Relaxed structures: P63/mmc BN(0001) on R-3m Sr2NBr(0001)

14 cells of BN(0001) on 6 of Sr2NBr(0001), with [5-4-10] along [1-100]; the film is strained by +2.6% and +2.6% in the plane and +0.4% along its normal. The learned potential PET-MAD placed the film on the substrate, for up to three pairs of terminations. DFT then relaxed up to 6 Å on each side of the interface, with the rest of the substrate held and the rest of the film rigid, and the same atoms of each slab alone.

The interface (84 B, 18 Br, 102 N and 36 Sr atoms), relaxed in r2SCAN+rVV10:
240
Lattice="-5.8846 -3.3975 0 5.8846 -10.1924 0 0 0 56" pbc="T T F"
Br 3.875 -9.086 7.194
Br 1.913 -5.689 7.194
Br -0.048 -2.291 7.194
Sr 3.865 -6.829 9.286
Sr 1.904 -3.432 9.286
Sr -0.058 -0.035 9.286
Sr 2.008 -10.169 9.372
Sr 0.046 -6.772 9.372
Sr -1.915 -3.374 9.372
N 0.014 -11.317 10.655
N 3.905 -11.333 10.704
N -1.947 -7.92 10.655
N 1.944 -7.936 10.704
N -3.909 -4.522 10.655
N -0.018 -4.538 10.704
Sr -0.015 -9.071 11.983
Sr 3.938 -9.051 12.003
Sr -1.977 -5.674 11.983
Sr 1.977 -5.654 12.003
Sr -3.938 -2.276 11.983
Sr 0.015 -2.256 12.003
Br 1.961 -10.192 14.303
Br 0 -6.795 14.303
Br 3.923 -6.795 14.303
Br -1.962 -3.397 14.303
Br 1.961 -3.397 14.303
Br 0 0 14.303
Sr 0 -11.325 16.612
Sr -1.961 -7.927 16.612
Sr 1.961 -7.927 16.612
Sr -3.923 -4.53 16.612
Sr 0 -4.53 16.612
Sr -1.962 -1.132 16.612
N 0 -9.06 17.945
N 3.923 -9.06 17.945
N -1.962 -5.662 17.945
N 1.962 -5.662 17.945
N -3.923 -2.265 17.945
N 0 -2.265 17.945
Sr 1.961 -10.192 19.277
Sr 0 -6.795 19.277
Sr 3.923 -6.795 19.277
Sr -1.962 -3.397 19.277
Sr 1.961 -3.397 19.277
Sr 0 0 19.277
Br 0 -11.325 21.586
Br -1.961 -7.927 21.586
Br 1.961 -7.927 21.586
Br -3.923 -4.53 21.586
Br 0 -4.53 21.586
Br -1.962 -1.132 21.586
Sr 0.014 -9.052 23.908
Sr 3.91 -9.068 23.887
Sr -1.946 -5.654 23.908
Sr 1.947 -5.671 23.886
Sr -3.909 -2.256 23.908
Sr -0.014 -2.273 23.887
N -1.949 -10.186 25.2
N 1.945 -10.202 25.236
N -3.911 -6.789 25.2
N -0.015 -6.803 25.237
N -5.872 -3.389 25.201
N -1.975 -3.406 25.238
Sr -0.045 -11.351 26.525
Sr -2.009 -7.955 26.52
Sr -3.967 -4.555 26.521
Sr 2.012 -7.897 26.592
Sr 0.053 -4.5 26.597
Sr -1.908 -1.103 26.593
Br 3.941 -9.048 28.676
Br 2 -5.647 28.678
Br 0.037 -2.24 28.678
B 0.483 -12.69 32.037
N 1.604 -11.718 32.015
B -1.198 -10.75 32.037
B 1.328 -10.262 32.03
N -0.073 -9.777 32.024
B 3.849 -9.776 32.038
N 2.446 -9.293 32.035
B -0.354 -8.322 32.025
N -1.755 -7.838 32.022
B 2.168 -7.837 32.035
N 0.765 -7.351 32.025
N 3.286 -6.865 32.037
B -2.037 -6.382 32.026
N -3.438 -5.897 32.029
B 0.488 -5.892 32.035
N -0.917 -5.409 32.022
B 3.006 -5.41 32.037
B -3.718 -4.439 32.029
N -5.12 -3.953 32.035
B -1.192 -3.951 32.037
N -2.595 -3.466 32.019
B 1.324 -3.469 32.046
B -2.878 -2.01 32.025
B -0.357 -1.528 32.04
N -1.758 -1.04 32.033
N 4.97 -8.807 32.053
N 1.608 -4.922 32.06
N -0.074 -2.983 32.06
N 0.482 -12.695 35.322
B 1.601 -11.722 35.32
N -1.199 -10.752 35.322
N 1.321 -10.266 35.319
B -0.078 -9.783 35.323
N 3.842 -9.782 35.324
B 2.442 -9.297 35.32
B 4.964 -8.812 35.323
N -0.359 -8.327 35.321
B -1.76 -7.841 35.319
N 2.162 -7.841 35.321
B 0.761 -7.354 35.321
B 3.284 -6.871 35.321
N -2.04 -6.385 35.321
B -3.441 -5.899 35.322
N 0.481 -5.898 35.323
B -0.92 -5.414 35.319
N 3.004 -5.414 35.322
B 1.603 -4.928 35.322
N -3.722 -4.444 35.324
B -5.123 -3.959 35.321
N -1.201 -3.958 35.322
B -2.603 -3.471 35.322
N 1.323 -3.472 35.325
B -0.079 -2.985 35.322
N -2.883 -2.014 35.324
N -0.36 -1.529 35.324
B -1.761 -1.045 35.324
B 0.48 -12.688 38.575
N 1.601 -11.717 38.575
B -1.201 -10.747 38.575
B 1.321 -10.261 38.575
N -0.08 -9.776 38.575
B 3.843 -9.776 38.575
N 2.442 -9.291 38.575
N 4.964 -8.805 38.575
B -0.36 -8.32 38.575
N -1.761 -7.835 38.575
B 2.162 -7.835 38.575
N 0.76 -7.349 38.575
N 3.283 -6.864 38.575
B -2.042 -6.378 38.575
N -3.443 -5.893 38.575
B 0.48 -5.893 38.575
N -0.921 -5.408 38.575
B 3.002 -5.408 38.575
N 1.601 -4.923 38.575
B -3.723 -4.437 38.575
N -5.124 -3.952 38.575
B -1.201 -3.952 38.575
N -2.602 -3.466 38.575
B 1.321 -3.466 38.575
N -0.08 -2.981 38.575
B -2.882 -2.01 38.575
B -0.36 -1.525 38.575
N -1.761 -1.04 38.575
N 0.48 -12.688 41.824
B 1.601 -11.717 41.824
N -1.201 -10.747 41.824
N 1.321 -10.261 41.824
B -0.08 -9.776 41.824
N 3.843 -9.776 41.824
B 2.442 -9.291 41.824
B 4.964 -8.805 41.824
N -0.36 -8.32 41.824
B -1.761 -7.835 41.824
N 2.162 -7.835 41.824
B 0.76 -7.349 41.824
B 3.283 -6.864 41.824
N -2.042 -6.378 41.824
B -3.443 -5.893 41.824
N 0.48 -5.893 41.824
B -0.921 -5.408 41.824
N 3.002 -5.408 41.824
B 1.601 -4.923 41.824
N -3.723 -4.437 41.824
B -5.124 -3.952 41.824
N -1.201 -3.952 41.824
B -2.602 -3.466 41.824
N 1.321 -3.466 41.824
B -0.08 -2.981 41.824
N -2.882 -2.01 41.824
N -0.36 -1.525 41.824
B -1.761 -1.04 41.824
B 0.476 -12.695 45.228
N 1.597 -11.725 45.229
B -1.205 -10.753 45.228
B 1.317 -10.268 45.228
N -0.084 -9.783 45.229
B 3.839 -9.783 45.228
N 2.438 -9.298 45.229
N 4.96 -8.812 45.229
B -0.364 -8.326 45.228
N -1.766 -7.842 45.229
B 2.158 -7.841 45.228
N 0.756 -7.356 45.229
N 3.278 -6.871 45.229
B -2.045 -6.385 45.228
N -3.447 -5.9 45.229
B 0.476 -5.9 45.228
N -0.925 -5.415 45.229
B 2.998 -5.414 45.228
N 1.597 -4.929 45.229
B -3.727 -4.444 45.228
N -5.128 -3.959 45.229
B -1.205 -3.958 45.228
N -2.606 -3.473 45.229
B 1.317 -3.473 45.228
N -0.084 -2.988 45.229
B -2.886 -2.017 45.228
B -0.364 -1.532 45.228
N -1.766 -1.047 45.229
N 0.493 -12.685 48.611
B 1.614 -11.715 48.608
N -1.189 -10.744 48.611
N 1.333 -10.259 48.611
B -0.067 -9.773 48.608
N 3.855 -9.773 48.611
B 2.454 -9.288 48.608
B 4.976 -8.803 48.608
N -0.348 -8.317 48.611
B -1.749 -7.832 48.608
N 2.174 -7.832 48.611
B 0.773 -7.347 48.608
B 3.295 -6.861 48.608
N -2.029 -6.376 48.611
B -3.43 -5.891 48.608
N 0.493 -5.891 48.611
B -0.908 -5.405 48.608
N 3.015 -5.405 48.611
B 1.614 -4.92 48.608
N -3.711 -4.434 48.611
B -5.111 -3.949 48.608
N -1.189 -3.949 48.611
B -2.59 -3.464 48.608
N 1.333 -3.464 48.611
B -0.068 -2.978 48.608
N -2.87 -2.008 48.611
N -0.348 -1.522 48.611
B -1.749 -1.037 48.608

The strained slab of P63/mmc BN(0001) alone (84 B and 84 N atoms), relaxed in r2SCAN+rVV10:
168
Lattice="-5.8846 -3.3975 0 5.8846 -10.1924 0 0 0 30.24" pbc="T T F"
B 0.489 -12.682 6.712
N 1.609 -11.711 6.711
B -1.192 -10.741 6.712
B 1.33 -10.256 6.712
N -0.072 -9.77 6.711
B 3.852 -9.77 6.712
N 2.45 -9.284 6.711
N 4.972 -8.799 6.711
B -0.351 -8.314 6.712
N -1.753 -7.829 6.711
B 2.171 -7.829 6.712
N 0.768 -7.343 6.711
N 3.291 -6.858 6.711
B -2.032 -6.373 6.712
N -3.434 -5.887 6.711
B 0.49 -5.888 6.712
N -0.913 -5.402 6.711
B 3.011 -5.402 6.712
N 1.609 -4.916 6.711
B -3.714 -4.431 6.712
N -5.116 -3.946 6.711
B -1.192 -3.946 6.712
N -2.594 -3.46 6.711
B 1.33 -3.46 6.712
N -0.072 -2.975 6.711
B -2.873 -2.004 6.712
B -0.351 -1.519 6.712
N -1.753 -1.034 6.711
N 0.489 -12.679 10.097
B 1.61 -11.708 10.097
N -1.192 -10.738 10.097
N 1.33 -10.252 10.097
B -0.071 -9.767 10.097
N 3.852 -9.767 10.097
B 2.451 -9.281 10.097
B 4.973 -8.796 10.097
N -0.352 -8.311 10.097
B -1.752 -7.825 10.097
N 2.171 -7.825 10.097
B 0.77 -7.34 10.097
B 3.292 -6.855 10.097
N -2.033 -6.37 10.097
B -3.433 -5.884 10.097
N 0.489 -5.884 10.097
B -0.912 -5.399 10.097
N 3.011 -5.399 10.097
B 1.61 -4.913 10.097
N -3.714 -4.428 10.097
B -5.115 -3.942 10.097
N -1.192 -3.943 10.097
B -2.593 -3.457 10.097
N 1.33 -3.457 10.097
B -0.071 -2.972 10.097
N -2.873 -2.001 10.097
N -0.351 -1.516 10.097
B -1.752 -1.031 10.097
B 0.48 -12.678 13.493
N 1.601 -11.707 13.493
B -1.201 -10.737 13.493
B 1.321 -10.251 13.493
N -0.08 -9.766 13.493
B 3.843 -9.766 13.493
N 2.442 -9.281 13.493
N 4.964 -8.795 13.493
B -0.36 -8.31 13.493
N -1.761 -7.825 13.493
B 2.162 -7.825 13.493
N 0.761 -7.339 13.493
N 3.283 -6.854 13.493
B -2.042 -6.369 13.493
N -3.442 -5.883 13.493
B 0.481 -5.883 13.493
N -0.921 -5.398 13.493
B 3.002 -5.398 13.493
N 1.601 -4.912 13.493
B -3.723 -4.427 13.493
N -5.124 -3.942 13.493
B -1.201 -3.942 13.493
N -2.602 -3.456 13.493
B 1.321 -3.456 13.493
N -0.08 -2.971 13.493
B -2.882 -2 13.493
B -0.36 -1.515 13.493
N -1.761 -1.03 13.493
N 0.48 -12.678 16.742
B 1.601 -11.707 16.742
N -1.201 -10.737 16.742
N 1.321 -10.251 16.742
B -0.08 -9.766 16.742
N 3.843 -9.766 16.742
B 2.442 -9.281 16.742
B 4.964 -8.795 16.742
N -0.36 -8.31 16.742
B -1.761 -7.825 16.742
N 2.162 -7.825 16.742
B 0.761 -7.339 16.742
B 3.283 -6.854 16.742
N -2.042 -6.369 16.742
B -3.442 -5.883 16.742
N 0.481 -5.883 16.742
B -0.921 -5.398 16.742
N 3.002 -5.398 16.742
B 1.601 -4.912 16.742
N -3.723 -4.427 16.742
B -5.124 -3.942 16.742
N -1.201 -3.942 16.742
B -2.602 -3.456 16.742
N 1.321 -3.456 16.742
B -0.08 -2.971 16.742
N -2.882 -2 16.742
N -0.36 -1.515 16.742
B -1.761 -1.03 16.742
B 0.477 -12.685 20.146
N 1.597 -11.714 20.147
B -1.205 -10.743 20.146
B 1.317 -10.258 20.146
N -0.084 -9.773 20.147
B 3.839 -9.773 20.146
N 2.438 -9.288 20.147
N 4.96 -8.802 20.147
B -0.364 -8.316 20.146
N -1.765 -7.832 20.147
B 2.158 -7.831 20.146
N 0.757 -7.346 20.147
N 3.279 -6.861 20.147
B -2.045 -6.375 20.146
N -3.447 -5.89 20.147
B 0.477 -5.89 20.146
N -0.925 -5.405 20.147
B 2.999 -5.404 20.146
N 1.597 -4.92 20.147
B -3.726 -4.434 20.146
N -5.128 -3.949 20.147
B -1.205 -3.948 20.146
N -2.606 -3.463 20.147
B 1.317 -3.463 20.146
N -0.084 -2.978 20.147
B -2.886 -2.007 20.146
B -0.364 -1.522 20.146
N -1.765 -1.037 20.147
N 0.493 -12.675 23.529
B 1.614 -11.705 23.526
N -1.188 -10.734 23.529
N 1.333 -10.249 23.529
B -0.067 -9.763 23.526
N 3.856 -9.763 23.529
B 2.455 -9.278 23.526
B 4.977 -8.793 23.526
N -0.348 -8.307 23.529
B -1.749 -7.822 23.526
N 2.174 -7.822 23.529
B 0.773 -7.337 23.526
B 3.295 -6.851 23.526
N -2.029 -6.366 23.529
B -3.43 -5.881 23.526
N 0.493 -5.881 23.529
B -0.908 -5.395 23.526
N 3.015 -5.395 23.529
B 1.614 -4.91 23.526
N -3.71 -4.425 23.529
B -5.111 -3.939 23.526
N -1.188 -3.939 23.529
B -2.589 -3.454 23.526
N 1.333 -3.454 23.529
B -0.067 -2.969 23.526
N -2.87 -1.998 23.529
N -0.348 -1.512 23.529
B -1.749 -1.027 23.526
